Relaxed structures from a DFT study of an adlayer of NH on Al-terminated θ-CuAl2(001)

They can include metastable forms and reference structures, such as a clean host or a free molecule. Learned potentials proposed many of the starting structures, and made any amorphous part.

A slab (Al64Cu24H8N8), relaxed in rev-vdW-DF2 with the first 48 atoms held:
104
Lattice="12.0884 0 0 0 12.0884 0 0 0 22.5" pbc="T T F"
Al 3.979 0.957 6
Al 10.023 0.957 6
Al 0.957 2.065 6
Al 7.001 2.065 6
Al 5.088 3.979 6
Al 11.132 3.979 6
Al 2.065 5.088 6
Al 8.11 5.088 6
Al 3.979 7.001 6
Al 10.023 7.001 6
Al 0.957 8.11 6
Al 7.001 8.11 6
Al 5.088 10.023 6
Al 11.132 10.023 6
Al 2.065 11.132 6
Al 8.11 11.132 6
Cu 0 0 7.218
Cu 6.044 0 7.218
Cu 3.022 3.022 7.218
Cu 9.066 3.022 7.218
Cu 0 6.044 7.218
Cu 6.044 6.044 7.218
Cu 3.022 9.066 7.218
Cu 9.066 9.066 7.218
Al 2.065 0.957 8.435
Al 8.11 0.957 8.435
Al 5.088 2.065 8.435
Al 11.132 2.065 8.435
Al 0.957 3.979 8.435
Al 7.001 3.979 8.435
Al 3.979 5.088 8.435
Al 10.023 5.088 8.435
Al 2.065 7.001 8.435
Al 8.11 7.001 8.435
Al 5.088 8.11 8.435
Al 11.132 8.11 8.435
Al 0.957 10.023 8.435
Al 7.001 10.023 8.435
Al 3.979 11.132 8.435
Al 10.023 11.132 8.435
Cu 0 0 9.653
Cu 6.044 0 9.653
Cu 3.022 3.022 9.653
Cu 9.066 3.022 9.653
Cu 0 6.044 9.653
Cu 6.044 6.044 9.653
Cu 3.022 9.066 9.653
Cu 9.066 9.066 9.653
Al 5.18 9.955 10.743
Al 3.918 0.923 10.839
Al 9.963 0.921 10.787
Al 7.04 2.038 10.835
Al 0.909 2.131 10.761
Al 5.132 3.949 10.772
Al 11.108 4.043 10.812
Al 8.08 5.051 10.845
Al 3.931 6.947 10.768
Al 9.946 6.952 10.795
Al 7.084 8.04 10.845
Al 1.006 8.111 10.817
Al 11.197 9.999 10.762
Al 2.006 5.065 10.855
Al 2.028 11.095 10.876
Al 8.065 11.095 10.852
Cu 6.022 0.04 12.13
Cu 9.121 3.039 12.085
Cu 12.02 6.17 12.058
Cu 3.116 9.037 12.109
Cu 9.132 9.092 12.114
Cu 12.06 0.041 12.187
Cu 2.992 3.092 12.227
Cu 6.065 6.019 12.16
Al 5.217 2.308 12.96
Al 11.274 2.268 12.979
Al 3.886 5.301 12.989
Al 5.273 8.226 12.968
Al 11.206 8.288 12.985
Al 9.932 11.293 12.971
Al 2.038 1.049 13.092
Al 4.083 11.087 13.068
Al 7.821 1.395 13.402
Al 7.479 4.392 13.422
Al 1.209 4.536 13.421
Al 10.323 4.944 13.351
Al 7.946 7.328 13.384
Al 1.729 7.453 13.388
Al 1.342 10.386 13.405
Al 7.335 10.435 13.421
N 6.663 2.805 14.207
N 11.713 3.752 14.207
N 2.442 5.872 14.215
N 6.731 8.748 14.197
N 0.555 8.822 14.213
N 2.627 11.655 14.207
N 8.51 11.851 14.209
N 8.734 5.711 14.25
H 6.365 2.818 15.192
H 11.721 3.478 15.199
H 2.715 5.883 15.206
H 6.441 8.744 15.187
H 0.285 8.842 15.205
H 2.793 11.821 15.205
H 8.803 11.865 15.195
H 8.829 5.789 15.273

A slab (Al64Cu24H9N9), relaxed in rev-vdW-DF2 with the first 48 atoms held:
106
Lattice="12.0884 0 0 0 12.0884 0 0 0 22.5" pbc="T T F"
Al 3.979 0.957 6
Al 10.023 0.957 6
Al 0.957 2.065 6
Al 7.001 2.065 6
Al 5.088 3.979 6
Al 11.132 3.979 6
Al 2.065 5.088 6
Al 8.11 5.088 6
Al 3.979 7.001 6
Al 10.023 7.001 6
Al 0.957 8.11 6
Al 7.001 8.11 6
Al 5.088 10.023 6
Al 11.132 10.023 6
Al 2.065 11.132 6
Al 8.11 11.132 6
Cu 0 0 7.218
Cu 6.044 0 7.218
Cu 3.022 3.022 7.218
Cu 9.066 3.022 7.218
Cu 0 6.044 7.218
Cu 6.044 6.044 7.218
Cu 3.022 9.066 7.218
Cu 9.066 9.066 7.218
Al 2.065 0.957 8.435
Al 8.11 0.957 8.435
Al 5.088 2.065 8.435
Al 11.132 2.065 8.435
Al 0.957 3.979 8.435
Al 7.001 3.979 8.435
Al 3.979 5.088 8.435
Al 10.023 5.088 8.435
Al 2.065 7.001 8.435
Al 8.11 7.001 8.435
Al 5.088 8.11 8.435
Al 11.132 8.11 8.435
Al 0.957 10.023 8.435
Al 7.001 10.023 8.435
Al 3.979 11.132 8.435
Al 10.023 11.132 8.435
Cu 0 0 9.653
Cu 6.044 0 9.653
Cu 3.022 3.022 9.653
Cu 9.066 3.022 9.653
Cu 0 6.044 9.653
Cu 6.044 6.044 9.653
Cu 3.022 9.066 9.653
Cu 9.066 9.066 9.653
Al 9.957 0.942 10.703
Al 3.89 0.918 10.757
Al 1.004 2.039 10.844
Al 7.035 2.047 10.844
Al 5.146 3.947 10.763
Al 11.19 3.945 10.771
Al 8.063 5.06 10.834
Al 3.921 6.969 10.773
Al 9.988 6.982 10.77
Al 5.176 9.962 10.75
Al 11.216 9.983 10.831
Al 2.007 11.082 10.847
Al 8.043 11.126 10.833
Al 2.012 5.064 10.851
Al 7.106 8.038 10.912
Al 1.006 8.068 10.86
Cu 12.063 0.039 12.131
Cu 5.955 0.079 12.112
Cu 9.094 3.045 12.123
Cu 3.045 3.079 12.123
Cu 6.017 6.093 12.136
Cu 3.091 9.098 12.126
Cu 9.11 9.24 12.086
Cu 12.017 6.084 12.151
Al 9.874 11.514 12.893
Al 5.12 2.253 12.971
Al 11.227 2.255 12.963
Al 9.895 5.229 12.974
Al 3.906 5.271 12.973
Al 5.225 8.294 12.966
Al 3.878 11.31 12.961
Al 11.223 8.164 13.159
Al 1.751 1.41 13.417
Al 7.735 1.441 13.417
Al 1.273 4.439 13.421
Al 7.26 4.391 13.397
Al 1.796 7.452 13.417
Al 1.282 10.463 13.415
Al 7.237 10.553 13.394
Al 7.927 7.486 13.64
N 9.571 8.375 13.997
N 0.566 2.807 14.211
N 6.538 2.793 14.217
N 8.429 5.699 14.233
N 2.48 5.819 14.215
N 0.622 8.837 14.244
N 6.625 8.888 14.211
N 2.459 11.868 14.211
N 8.46 11.904 14.203
H 9.522 9.117 14.708
H 0.263 2.815 15.195
H 6.254 2.822 15.204
H 8.765 5.657 15.207
H 2.772 5.831 15.201
H 0.38 8.856 15.244
H 6.32 8.95 15.193
H 2.763 11.877 15.195
H 8.774 11.921 15.183

A slab (Al64Cu24H9N9), relaxed in rev-vdW-DF2 with the first 48 atoms held:
106
Lattice="12.0884 0 0 0 12.0884 0 0 0 22.5" pbc="T T F"
Al 3.979 0.957 6
Al 10.023 0.957 6
Al 0.957 2.065 6
Al 7.001 2.065 6
Al 5.088 3.979 6
Al 11.132 3.979 6
Al 2.065 5.088 6
Al 8.11 5.088 6
Al 3.979 7.001 6
Al 10.023 7.001 6
Al 0.957 8.11 6
Al 7.001 8.11 6
Al 5.088 10.023 6
Al 11.132 10.023 6
Al 2.065 11.132 6
Al 8.11 11.132 6
Cu 0 0 7.218
Cu 6.044 0 7.218
Cu 3.022 3.022 7.218
Cu 9.066 3.022 7.218
Cu 0 6.044 7.218
Cu 6.044 6.044 7.218
Cu 3.022 9.066 7.218
Cu 9.066 9.066 7.218
Al 2.065 0.957 8.435
Al 8.11 0.957 8.435
Al 5.088 2.065 8.435
Al 11.132 2.065 8.435
Al 0.957 3.979 8.435
Al 7.001 3.979 8.435
Al 3.979 5.088 8.435
Al 10.023 5.088 8.435
Al 2.065 7.001 8.435
Al 8.11 7.001 8.435
Al 5.088 8.11 8.435
Al 11.132 8.11 8.435
Al 0.957 10.023 8.435
Al 7.001 10.023 8.435
Al 3.979 11.132 8.435
Al 10.023 11.132 8.435
Cu 0 0 9.653
Cu 6.044 0 9.653
Cu 3.022 3.022 9.653
Cu 9.066 3.022 9.653
Cu 0 6.044 9.653
Cu 6.044 6.044 9.653
Cu 3.022 9.066 9.653
Cu 9.066 9.066 9.653
Al 9.953 0.895 10.731
Al 3.931 0.915 10.781
Al 7.041 2.045 10.824
Al 0.936 2.118 10.773
Al 5.137 3.949 10.787
Al 11.117 4.02 10.815
Al 9.943 6.941 10.832
Al 3.939 6.952 10.776
Al 1.007 8.102 10.782
Al 7.008 8.099 10.804
Al 5.105 10.041 10.805
Al 11.197 10.017 10.761
Al 8.071 5.033 10.862
Al 2.029 5.061 10.852
Al 2.049 11.101 10.851
Al 8.018 11.062 10.922
Cu 3.104 9.047 12.046
Cu 6.018 0.046 12.087
Cu 9.149 2.959 12.077
Cu 12.055 6.122 12.067
Cu 9.195 9.104 12.13
Cu 0.065 0.008 12.202
Cu 3.03 3.079 12.218
Cu 6.104 6.059 12.244
Al 11.383 8.337 12.88
Al 9.956 11.395 12.946
Al 2.229 0.935 13.007
Al 5.207 2.238 12.97
Al 11.33 2.184 12.963
Al 3.919 5.274 12.998
Al 5.199 8.23 12.989
Al 8.118 7.012 13.272
Al 7.786 1.324 13.388
Al 7.521 4.262 13.423
Al 1.26 4.498 13.421
Al 10.429 4.798 13.375
Al 1.817 7.435 13.375
Al 1.486 10.361 13.416
Al 4.353 10.883 13.36
Al 7.338 10.315 13.65
N 8.27 8.691 14.079
N 6.651 2.731 14.219
N 11.81 3.635 14.21
N 2.48 5.841 14.222
N 0.659 8.815 14.204
N 5.597 9.712 14.24
N 2.791 11.592 14.223
N 8.502 11.811 14.227
N 8.853 5.487 14.258
H 9.039 8.795 14.754
H 6.361 2.753 15.205
H 11.825 3.348 15.198
H 2.755 5.859 15.212
H 0.332 8.815 15.178
H 5.568 9.397 15.219
H 2.829 11.843 15.218
H 8.836 11.877 15.2
H 8.901 5.657 15.272

A slab (Al64Cu24H9N9), relaxed in rev-vdW-DF2 with the first 48 atoms held:
106
Lattice="12.0884 0 0 0 12.0884 0 0 0 22.5" pbc="T T F"
Al 3.979 0.957 6
Al 10.023 0.957 6
Al 0.957 2.065 6
Al 7.001 2.065 6
Al 5.088 3.979 6
Al 11.132 3.979 6
Al 2.065 5.088 6
Al 8.11 5.088 6
Al 3.979 7.001 6
Al 10.023 7.001 6
Al 0.957 8.11 6
Al 7.001 8.11 6
Al 5.088 10.023 6
Al 11.132 10.023 6
Al 2.065 11.132 6
Al 8.11 11.132 6
Cu 0 0 7.218
Cu 6.044 0 7.218
Cu 3.022 3.022 7.218
Cu 9.066 3.022 7.218
Cu 0 6.044 7.218
Cu 6.044 6.044 7.218
Cu 3.022 9.066 7.218
Cu 9.066 9.066 7.218
Al 2.065 0.957 8.435
Al 8.11 0.957 8.435
Al 5.088 2.065 8.435
Al 11.132 2.065 8.435
Al 0.957 3.979 8.435
Al 7.001 3.979 8.435
Al 3.979 5.088 8.435
Al 10.023 5.088 8.435
Al 2.065 7.001 8.435
Al 8.11 7.001 8.435
Al 5.088 8.11 8.435
Al 11.132 8.11 8.435
Al 0.957 10.023 8.435
Al 7.001 10.023 8.435
Al 3.979 11.132 8.435
Al 10.023 11.132 8.435
Cu 0 0 9.653
Cu 6.044 0 9.653
Cu 3.022 3.022 9.653
Cu 9.066 3.022 9.653
Cu 0 6.044 9.653
Cu 6.044 6.044 9.653
Cu 3.022 9.066 9.653
Cu 9.066 9.066 9.653
Al 0.921 2.106 10.746
Al 3.9 0.906 10.795
Al 9.975 0.867 10.77
Al 7.039 2.066 10.794
Al 5.129 3.936 10.754
Al 11.124 4.019 10.804
Al 2.015 5.083 10.822
Al 3.983 6.97 10.849
Al 9.937 6.967 10.816
Al 1.003 8.099 10.827
Al 7.002 8.121 10.788
Al 11.173 9.986 10.76
Al 5.087 10.056 10.825
Al 8.087 5.043 10.856
Al 2.034 11.066 10.863
Al 8.049 11.09 10.86
Cu 5.995 0.121 12.043
Cu 9.185 2.927 12.05
Cu 12.006 6.146 12.07
Cu 3.146 9.007 12.113
Cu 2.947 3.023 12.192
Cu 6.04 5.858 12.175
Cu 8.974 9.064 12.246
Cu 0.004 12.023 12.2
Al 11.358 2.152 12.947
Al 2.14 0.898 13
Al 5.171 2.279 12.964
Al 3.811 5.182 12.954
Al 11.217 8.336 12.963
Al 9.93 11.267 12.993
Al 5.318 8.385 13.122
Al 8.172 7.02 13.292
Al 7.799 1.366 13.361
Al 7.573 4.189 13.379
Al 1.206 4.495 13.398
Al 10.426 4.766 13.358
Al 1.739 7.418 13.392
Al 1.461 10.315 13.421
Al 7.278 10.624 13.448
Al 4.351 10.974 13.375
N 6.411 7.099 13.92
N 6.636 2.725 14.204
N 11.791 3.604 14.203
N 8.848 5.435 14.233
N 2.428 5.821 14.214
N 0.58 8.795 14.217
N 2.746 11.587 14.228
N 8.537 11.912 14.226
N 5.704 9.944 14.284
H 6.099 6.565 14.738
H 6.377 2.749 15.198
H 11.812 3.328 15.192
H 2.711 5.816 15.202
H 0.296 8.815 15.204
H 2.77 11.85 15.221
H 8.811 11.938 15.215
H 8.883 5.576 15.252
H 5.723 9.632 15.263

A slab (Al64Cu24H9N9), relaxed in rev-vdW-DF2 with the first 48 atoms held:
106
Lattice="12.0884 0 0 0 12.0884 0 0 0 22.5" pbc="T T F"
Al 3.979 0.957 6
Al 10.023 0.957 6
Al 0.957 2.065 6
Al 7.001 2.065 6
Al 5.088 3.979 6
Al 11.132 3.979 6
Al 2.065 5.088 6
Al 8.11 5.088 6
Al 3.979 7.001 6
Al 10.023 7.001 6
Al 0.957 8.11 6
Al 7.001 8.11 6
Al 5.088 10.023 6
Al 11.132 10.023 6
Al 2.065 11.132 6
Al 8.11 11.132 6
Cu 0 0 7.218
Cu 6.044 0 7.218
Cu 3.022 3.022 7.218
Cu 9.066 3.022 7.218
Cu 0 6.044 7.218
Cu 6.044 6.044 7.218
Cu 3.022 9.066 7.218
Cu 9.066 9.066 7.218
Al 2.065 0.957 8.435
Al 8.11 0.957 8.435
Al 5.088 2.065 8.435
Al 11.132 2.065 8.435
Al 0.957 3.979 8.435
Al 7.001 3.979 8.435
Al 3.979 5.088 8.435
Al 10.023 5.088 8.435
Al 2.065 7.001 8.435
Al 8.11 7.001 8.435
Al 5.088 8.11 8.435
Al 11.132 8.11 8.435
Al 0.957 10.023 8.435
Al 7.001 10.023 8.435
Al 3.979 11.132 8.435
Al 10.023 11.132 8.435
Cu 0 0 9.653
Cu 6.044 0 9.653
Cu 3.022 3.022 9.653
Cu 9.066 3.022 9.653
Cu 0 6.044 9.653
Cu 6.044 6.044 9.653
Cu 3.022 9.066 9.653
Cu 9.066 9.066 9.653
Al 10.002 6.917 10.747
Al 3.945 0.892 10.802
Al 10.048 0.961 10.837
Al 7.024 2.038 10.832
Al 0.911 2.07 10.806
Al 5.139 3.948 10.794
Al 11.139 3.99 10.822
Al 2.11 5.143 10.778
Al 8.073 5.056 10.793
Al 4.022 7.024 10.824
Al 0.961 8.11 10.791
Al 5.083 10.062 10.83
Al 2.012 11.109 10.836
Al 8.108 11.158 10.797
Al 6.951 8.155 10.851
Al 11.13 10.038 10.887
Cu 9.084 3.038 11.986
Cu 3.035 9.071 11.993
Cu 0.05 6.02 12.141
Cu 9.112 8.942 12.145
Cu 6.073 0.006 12.188
Cu 6.044 6.039 12.17
Cu 12.032 12.055 12.228
Cu 3.041 2.994 12.254
Al 8.302 6.802 12.911
Al 2.183 0.834 12.995
Al 5.204 2.211 12.989
Al 0.906 3.849 12.981
Al 3.835 5.19 12.978
Al 11.286 8.157 12.965
Al 6.939 10.033 13.205
Al 9.78 11.323 13.173
Al 7.816 1.47 13.418
Al 10.752 1.829 13.392
Al 7.438 4.29 13.382
Al 10.376 4.67 13.38
Al 1.792 7.424 13.37
Al 4.68 7.809 13.386
Al 1.382 10.311 13.399
Al 4.277 10.703 13.389
N 8.612 10.096 13.99
N 6.607 2.791 14.229
N 11.573 3.346 14.217
N 8.826 5.431 14.206
N 3.316 6.626 14.214
N 0.599 8.761 14.213
N 2.743 11.494 14.224
N 9.378 0.819 14.285
N 5.444 9.345 14.251
H 8.898 9.484 14.759
H 6.34 2.814 15.219
H 11.825 3.321 15.213
H 8.828 5.75 15.182
H 3.296 6.355 15.205
H 0.327 8.758 15.204
H 2.759 11.767 15.215
H 9.342 0.52 15.266
H 5.648 9.316 15.258

A slab (Al64Cu24H10N10), relaxed in rev-vdW-DF2 with the first 48 atoms held:
108
Lattice="12.0884 0 0 0 12.0884 0 0 0 22.5" pbc="T T F"
Al 3.979 0.957 6
Al 10.023 0.957 6
Al 0.957 2.065 6
Al 7.001 2.065 6
Al 5.088 3.979 6
Al 11.132 3.979 6
Al 2.065 5.088 6
Al 8.11 5.088 6
Al 3.979 7.001 6
Al 10.023 7.001 6
Al 0.957 8.11 6
Al 7.001 8.11 6
Al 5.088 10.023 6
Al 11.132 10.023 6
Al 2.065 11.132 6
Al 8.11 11.132 6
Cu 0 0 7.218
Cu 6.044 0 7.218
Cu 3.022 3.022 7.218
Cu 9.066 3.022 7.218
Cu 0 6.044 7.218
Cu 6.044 6.044 7.218
Cu 3.022 9.066 7.218
Cu 9.066 9.066 7.218
Al 2.065 0.957 8.435
Al 8.11 0.957 8.435
Al 5.088 2.065 8.435
Al 11.132 2.065 8.435
Al 0.957 3.979 8.435
Al 7.001 3.979 8.435
Al 3.979 5.088 8.435
Al 10.023 5.088 8.435
Al 2.065 7.001 8.435
Al 8.11 7.001 8.435
Al 5.088 8.11 8.435
Al 11.132 8.11 8.435
Al 0.957 10.023 8.435
Al 7.001 10.023 8.435
Al 3.979 11.132 8.435
Al 10.023 11.132 8.435
Cu 0 0 9.653
Cu 6.044 0 9.653
Cu 3.022 3.022 9.653
Cu 9.066 3.022 9.653
Cu 0 6.044 9.653
Cu 6.044 6.044 9.653
Cu 3.022 9.066 9.653
Cu 9.066 9.066 9.653
Al 3.889 0.915 10.688
Al 11.191 3.968 10.703
Al 9.919 0.914 10.815
Al 7.052 2.025 10.843
Al 1.007 2.072 10.829
Al 5.165 3.941 10.759
Al 2.038 5.077 10.829
Al 8.065 5.068 10.846
Al 3.954 6.982 10.761
Al 9.974 6.969 10.777
Al 5.163 9.984 10.831
Al 11.187 9.981 10.755
Al 1.049 8.042 10.886
Al 7.055 8.075 10.859
Al 1.942 11.092 10.902
Al 8.056 11.077 10.857
Cu 6 0.031 12.123
Cu 12.015 0.188 12.073
Cu 3.09 3.082 12.104
Cu 9.067 3.068 12.124
Cu 6.007 6.088 12.141
Cu 12.082 6.077 12.129
Cu 9.157 9.099 12.141
Cu 3.041 9.234 12.095
Al 11.228 2.433 12.887
Al 3.807 11.499 12.891
Al 5.185 2.245 12.955
Al 3.908 5.235 12.974
Al 9.955 5.263 12.965
Al 11.294 8.249 12.971
Al 5.201 8.161 13.138
Al 9.905 11.198 13.14
Al 7.774 1.398 13.42
Al 1.775 1.5 13.393
Al 1.274 4.416 13.397
Al 7.321 4.43 13.426
Al 7.859 7.448 13.421
Al 7.278 10.456 13.416
Al 1.925 7.444 13.64
Al 1.088 10.559 13.611
N 3.549 8.378 13.965
N 11.539 11.424 14.001
N 0.541 2.81 14.203
N 6.6 2.803 14.214
N 2.454 5.685 14.247
N 8.533 5.81 14.215
N 0.625 8.76 14.238
N 6.668 8.82 14.248
N 2.412 11.925 14.2
N 8.426 11.858 14.245
H 11.581 0.077 14.714
H 3.494 9.102 14.693
H 0.239 2.846 15.185
H 6.287 2.809 15.194
H 2.783 5.645 15.222
H 8.832 5.819 15.2
H 0.28 8.787 15.209
H 6.415 8.835 15.245
H 8.689 11.868 15.241
H 2.727 11.995 15.179

A slab (Al64Cu24H10N10), relaxed in rev-vdW-DF2 with the first 48 atoms held:
108
Lattice="12.0884 0 0 0 12.0884 0 0 0 22.5" pbc="T T F"
Al 3.979 0.957 6
Al 10.023 0.957 6
Al 0.957 2.065 6
Al 7.001 2.065 6
Al 5.088 3.979 6
Al 11.132 3.979 6
Al 2.065 5.088 6
Al 8.11 5.088 6
Al 3.979 7.001 6
Al 10.023 7.001 6
Al 0.957 8.11 6
Al 7.001 8.11 6
Al 5.088 10.023 6
Al 11.132 10.023 6
Al 2.065 11.132 6
Al 8.11 11.132 6
Cu 0 0 7.218
Cu 6.044 0 7.218
Cu 3.022 3.022 7.218
Cu 9.066 3.022 7.218
Cu 0 6.044 7.218
Cu 6.044 6.044 7.218
Cu 3.022 9.066 7.218
Cu 9.066 9.066 7.218
Al 2.065 0.957 8.435
Al 8.11 0.957 8.435
Al 5.088 2.065 8.435
Al 11.132 2.065 8.435
Al 0.957 3.979 8.435
Al 7.001 3.979 8.435
Al 3.979 5.088 8.435
Al 10.023 5.088 8.435
Al 2.065 7.001 8.435
Al 8.11 7.001 8.435
Al 5.088 8.11 8.435
Al 11.132 8.11 8.435
Al 0.957 10.023 8.435
Al 7.001 10.023 8.435
Al 3.979 11.132 8.435
Al 10.023 11.132 8.435
Cu 0 0 9.653
Cu 6.044 0 9.653
Cu 3.022 3.022 9.653
Cu 9.066 3.022 9.653
Cu 0 6.044 9.653
Cu 6.044 6.044 9.653
Cu 3.022 9.066 9.653
Cu 9.066 9.066 9.653
Al 3.9 0.941 10.697
Al 9.945 0.941 10.695
Al 0.988 2.052 10.839
Al 7.032 2.052 10.84
Al 5.138 3.945 10.762
Al 11.182 3.945 10.763
Al 2.02 5.068 10.834
Al 8.063 5.067 10.835
Al 3.953 6.988 10.776
Al 9.995 6.985 10.774
Al 5.197 9.954 10.816
Al 11.242 9.952 10.814
Al 2 11.114 10.829
Al 8.045 11.113 10.826
Al 1.063 8.024 10.945
Al 7.105 8.026 10.943
Cu 5.982 0.07 12.112
Cu 12.027 0.069 12.113
Cu 3.027 3.061 12.117
Cu 9.07 3.059 12.117
Cu 5.987 6.075 12.147
Cu 12.028 6.073 12.145
Cu 3.088 9.225 12.083
Cu 9.132 9.227 12.083
Al 3.824 11.499 12.882
Al 9.869 11.501 12.881
Al 5.128 2.256 12.963
Al 11.173 2.254 12.962
Al 3.87 5.224 12.974
Al 9.915 5.223 12.974
Al 5.249 8.155 13.162
Al 11.293 8.156 13.158
Al 1.696 1.434 13.417
Al 7.738 1.433 13.418
Al 1.221 4.401 13.406
Al 7.266 4.4 13.406
Al 1.21 10.528 13.392
Al 7.254 10.528 13.391
Al 1.956 7.496 13.648
Al 8 7.494 13.646
N 3.598 8.382 13.996
N 9.641 8.382 13.992
N 0.502 2.793 14.215
N 6.545 2.793 14.215
N 2.412 5.702 14.235
N 8.457 5.7 14.235
N 0.654 8.869 14.249
N 6.7 8.869 14.249
N 2.422 11.892 14.201
N 8.466 11.892 14.201
H 3.549 9.122 14.708
H 9.591 9.121 14.705
H 0.209 2.815 15.201
H 6.252 2.814 15.201
H 2.745 5.653 15.209
H 8.79 5.651 15.209
H 0.399 8.937 15.245
H 6.446 8.938 15.245
H 2.743 11.911 15.178
H 8.787 11.909 15.178

A slab (Al64Cu24H10N10), relaxed in rev-vdW-DF2 with the first 48 atoms held:
108
Lattice="12.0884 0 0 0 12.0884 0 0 0 22.5" pbc="T T F"
Al 3.979 0.957 6
Al 10.023 0.957 6
Al 0.957 2.065 6
Al 7.001 2.065 6
Al 5.088 3.979 6
Al 11.132 3.979 6
Al 2.065 5.088 6
Al 8.11 5.088 6
Al 3.979 7.001 6
Al 10.023 7.001 6
Al 0.957 8.11 6
Al 7.001 8.11 6
Al 5.088 10.023 6
Al 11.132 10.023 6
Al 2.065 11.132 6
Al 8.11 11.132 6
Cu 0 0 7.218
Cu 6.044 0 7.218
Cu 3.022 3.022 7.218
Cu 9.066 3.022 7.218
Cu 0 6.044 7.218
Cu 6.044 6.044 7.218
Cu 3.022 9.066 7.218
Cu 9.066 9.066 7.218
Al 2.065 0.957 8.435
Al 8.11 0.957 8.435
Al 5.088 2.065 8.435
Al 11.132 2.065 8.435
Al 0.957 3.979 8.435
Al 7.001 3.979 8.435
Al 3.979 5.088 8.435
Al 10.023 5.088 8.435
Al 2.065 7.001 8.435
Al 8.11 7.001 8.435
Al 5.088 8.11 8.435
Al 11.132 8.11 8.435
Al 0.957 10.023 8.435
Al 7.001 10.023 8.435
Al 3.979 11.132 8.435
Al 10.023 11.132 8.435
Cu 0 0 9.653
Cu 6.044 0 9.653
Cu 3.022 3.022 9.653
Cu 9.066 3.022 9.653
Cu 0 6.044 9.653
Cu 6.044 6.044 9.653
Cu 3.022 9.066 9.653
Cu 9.066 9.066 9.653
Al 9.966 0.944 10.708
Al 3.92 6.987 10.707
Al 3.922 0.937 10.758
Al 7.031 2.038 10.849
Al 5.163 3.945 10.835
Al 11.204 3.924 10.755
Al 8.056 5.045 10.828
Al 2.001 5.086 10.835
Al 9.966 6.981 10.758
Al 0.987 8.083 10.849
Al 5.161 9.968 10.756
Al 11.207 9.991 10.836
Al 2.013 11.09 10.828
Al 8.047 11.131 10.834
Al 1.05 2.011 10.899
Al 7.095 8.054 10.901
Cu 0.003 0.057 12.139
Cu 5.931 0.065 12.131
Cu 9.106 3.031 12.115
Cu 3.051 3.202 12.087
Cu 6.046 6.099 12.138
Cu 11.975 6.108 12.131
Cu 3.062 9.075 12.115
Cu 9.095 9.246 12.087
Al 3.862 5.457 12.9
Al 9.907 11.502 12.9
Al 11.252 2.25 12.959
Al 9.876 5.22 12.965
Al 5.208 8.292 12.959
Al 3.833 11.264 12.965
Al 5.117 2.106 13.158
Al 11.162 8.15 13.159
Al 7.78 1.421 13.414
Al 7.264 4.36 13.39
Al 1.196 4.5 13.397
Al 1.738 7.466 13.414
Al 1.22 10.404 13.39
Al 7.24 10.543 13.396
Al 1.841 1.413 13.644
Al 7.887 7.458 13.644
N 3.472 2.314 13.998
N 9.518 8.36 13.999
N 0.556 2.841 14.207
N 6.593 2.765 14.246
N 8.416 5.675 14.235
N 2.442 5.837 14.203
N 0.55 8.809 14.245
N 6.601 8.884 14.207
N 2.374 11.719 14.235
N 8.486 11.881 14.203
H 3.421 3.047 14.717
H 9.467 9.094 14.717
H 6.364 2.8 15.247
H 0.246 2.905 15.188
H 8.758 5.629 15.207
H 2.746 5.86 15.186
H 0.321 8.845 15.247
H 6.291 8.949 15.188
H 2.715 11.672 15.206
H 8.79 11.904 15.185

A slab (Al64Cu24H10N10), relaxed in rev-vdW-DF2 with the first 48 atoms held:
108
Lattice="12.0884 0 0 0 12.0884 0 0 0 22.5" pbc="T T F"
Al 3.979 0.957 6
Al 10.023 0.957 6
Al 0.957 2.065 6
Al 7.001 2.065 6
Al 5.088 3.979 6
Al 11.132 3.979 6
Al 2.065 5.088 6
Al 8.11 5.088 6
Al 3.979 7.001 6
Al 10.023 7.001 6
Al 0.957 8.11 6
Al 7.001 8.11 6
Al 5.088 10.023 6
Al 11.132 10.023 6
Al 2.065 11.132 6
Al 8.11 11.132 6
Cu 0 0 7.218
Cu 6.044 0 7.218
Cu 3.022 3.022 7.218
Cu 9.066 3.022 7.218
Cu 0 6.044 7.218
Cu 6.044 6.044 7.218
Cu 3.022 9.066 7.218
Cu 9.066 9.066 7.218
Al 2.065 0.957 8.435
Al 8.11 0.957 8.435
Al 5.088 2.065 8.435
Al 11.132 2.065 8.435
Al 0.957 3.979 8.435
Al 7.001 3.979 8.435
Al 3.979 5.088 8.435
Al 10.023 5.088 8.435
Al 2.065 7.001 8.435
Al 8.11 7.001 8.435
Al 5.088 8.11 8.435
Al 11.132 8.11 8.435
Al 0.957 10.023 8.435
Al 7.001 10.023 8.435
Al 3.979 11.132 8.435
Al 10.023 11.132 8.435
Cu 0 0 9.653
Cu 6.044 0 9.653
Cu 3.022 3.022 9.653
Cu 9.066 3.022 9.653
Cu 0 6.044 9.653
Cu 6.044 6.044 9.653
Cu 3.022 9.066 9.653
Cu 9.066 9.066 9.653
Al 9.973 0.899 10.699
Al 0.919 2.11 10.738
Al 3.879 0.902 10.778
Al 7.023 2.082 10.787
Al 5.125 3.952 10.755
Al 11.115 4.016 10.811
Al 2.019 5.086 10.83
Al 9.954 7.002 10.825
Al 1.004 8.089 10.836
Al 7.034 8.09 10.807
Al 5.095 10.049 10.798
Al 8.044 11.128 10.834
Al 8.091 5.052 10.857
Al 3.997 6.962 10.867
Al 11.157 9.958 10.853
Al 2.028 11.046 10.864
Cu 5.958 0.15 12.031
Cu 9.171 2.915 12.049
Cu 11.992 6.129 12.086
Cu 3.182 8.998 12.112
Cu 2.922 3.025 12.182
Cu 6.067 5.873 12.192
Cu 8.928 9.202 12.186
Cu 0.03 11.993 12.204
Al 11.371 2.123 12.931
Al 9.882 11.458 12.916
Al 2.147 0.887 12.999
Al 5.119 2.284 12.96
Al 3.842 5.155 12.975
Al 5.408 8.39 13.108
Al 11.24 8.18 13.17
Al 7.745 1.399 13.364
Al 7.526 4.162 13.374
Al 1.211 4.481 13.404
Al 10.423 4.698 13.383
Al 1.806 7.399 13.387
Al 1.488 10.291 13.427
Al 7.235 10.711 13.428
Al 4.341 10.955 13.365
Al 8.313 6.979 13.514
N 6.508 7.133 13.942
N 9.611 8.207 14.054
N 6.568 2.721 14.205
N 11.809 3.562 14.205
N 2.447 5.791 14.22
N 2.753 11.581 14.232
N 8.51 11.958 14.225
N 8.828 5.268 14.288
N 0.666 8.764 14.257
N 5.711 9.96 14.283
H 6.159 6.621 14.762
H 9.434 8.828 14.851
H 6.318 2.762 15.2
H 11.835 3.272 15.19
H 2.721 5.794 15.211
H 2.783 11.841 15.225
H 8.806 11.993 15.207
H 8.886 5.374 15.31
H 0.438 8.783 15.259
H 5.737 9.641 15.258
